Relaxed surfaces of N3Y4Pb2 (P-3m1)

Miller indices refer to the conventional cell with roughly a = 3.5 Å, c = 16.1 Å. A slab's termination, or an adsorbate's site, needn't be the most stable one. Unless it was free, the lattice is the bulk crystal's, which may come from another functional.

A (0001) slab (3 N, 2 Pb and 4 Y atoms, net moment 0.8 μB), relaxed in r2SCAN:
9
Lattice="3.5081 0 0 -1.754 3.0381 0 0 0 28.9421" pbc="T T F"
Pb 1.754 1.013 7.547
Y 0 0 10.355
N 0 2.025 11.598
Y 1.754 1.013 13.105
N 0 0 14.471
Y 0 2.025 15.837
N 1.754 1.013 17.344
Y 0 0 18.587
Pb 0 2.025 21.395

A (01-12) slab (12 N, 8 Pb and 16 Y atoms, net moment 2.6 μB), relaxed in r2SCAN with the first 12 atoms held:
36
Lattice="3.5081 0 0 0 17.5145 0 0 0 26.7139" pbc="T T F"
Y 1.754 15.884 11.455
N 0 0 11.932
Y 1.754 1.63 12.409
N 0 3.399 12.834
Pb 1.754 10.766 13.349
Y 1.754 4.9 13.359
Pb 0 7.803 13.365
Y 0 13.669 13.355
N 1.754 15.169 13.879
Y 0 16.938 14.305
N 1.754 1.054 14.782
Y 0 2.684 15.258
Pb 1.754 8.836 7.624
Y 0 11.805 7.586
N 1.754 13.163 8.219
Y 0 14.916 8.74
N 1.754 16.494 9.193
Y 0 0.594 9.658
N 1.754 2.33 10.115
Pb 0 9.694 10.304
Y 0 3.785 10.476
Pb 1.754 6.767 10.513
Y 1.754 12.588 10.493
N 0 14.16 10.978
N 1.754 4.408 15.736
Y 0 5.98 16.221
Pb 0 11.801 16.201
Y 1.754 14.784 16.238
Pb 1.754 8.874 16.41
N 0 16.238 16.598
Y 1.754 0.46 17.056
N 0 2.074 17.521
Y 1.754 3.652 17.974
N 0 5.406 18.495
Y 1.754 6.764 19.128
Pb 0 9.733 19.089

A (01-13) slab (12 N, 8 Pb and 16 Y atoms, net moment 0.6 μB), relaxed in r2SCAN with the first 18 atoms held:
36
Lattice="3.5081 0 0 -1.754 18.7858 0 0 0 24.6039" pbc="T T F"
Y 1.754 12.252 10.307
N 0 13.815 10.597
Pb 0 9.382 10.741
Y 1.754 15.628 10.75
N 0 17.312 10.974
Y 0 0.21 11.198
Pb 1.754 6.456 11.206
N 1.754 2.023 11.35
Y 0 3.586 11.641
Y 0 13.726 12.963
N 1.754 15.289 13.254
Pb 1.754 10.856 13.397
Y 0 17.102 13.406
N 0 0 13.63
Y 1.754 1.684 13.854
Pb 0 7.93 13.863
N 0 3.497 14.006
Y 1.754 5.06 14.297
Y 0 10.963 7.622
N 1.754 12.4 7.97
Pb 1.754 7.996 8.127
Y 0 14.244 8.219
N 1.754 15.866 8.419
Pb 0 5.059 8.626
Y 0 17.548 8.639
N 0 0.556 8.826
Y 1.754 2.053 8.965
Y 1.754 15.259 15.639
N 0 16.756 15.778
Pb 0 12.252 15.978
Y 1.754 18.55 15.964
N 1.754 1.446 16.185
Y 0 3.068 16.384
Pb 1.754 9.316 16.477
N 1.754 4.912 16.634
Y 0 6.349 16.982

A (01-11) slab (12 N, 8 Pb and 16 Y atoms, net moment 3.8 μB), relaxed in r2SCAN with the first 18 atoms held:
36
Lattice="3.5081 0 0 -1.754 16.7053 0 0 0 29.7477" pbc="T T F"
N 1.754 14.615 11.911
Y 0 5.137 12.634
Y 0 16.285 12.632
Pb 1.754 7.996 13.135
N 0 1.105 13.38
Pb 0 10.919 13.625
Y 1.754 2.63 14.128
Y 1.754 13.778 14.126
N 0 4.3 14.849
N 0 15.168 14.899
Y 0 0.133 15.62
Y 1.754 5.69 15.622
Pb 0 8.549 16.123
N 1.754 1.658 16.368
Pb 1.754 11.471 16.612
Y 0 3.182 17.115
Y 0 14.331 17.113
N 1.754 4.853 17.836
Pb 0 10.25 7.514
Y 1.754 13.056 8.091
N 0 14.239 8.976
Y 1.754 15.824 9.827
Pb 1.754 10.351 10.29
N 1.754 0.592 10.534
Y 0 13.18 11.098
Y 0 2.114 11.256
N 1.754 3.733 12.019
N 1.754 15.735 17.729
Y 1.754 0.648 18.492
Y 0 6.288 18.649
N 0 2.17 19.214
Pb 1.754 9.117 19.458
Y 1.754 3.644 19.92
N 0 5.229 20.772
Y 1.754 6.412 21.657
Pb 0 9.217 22.234
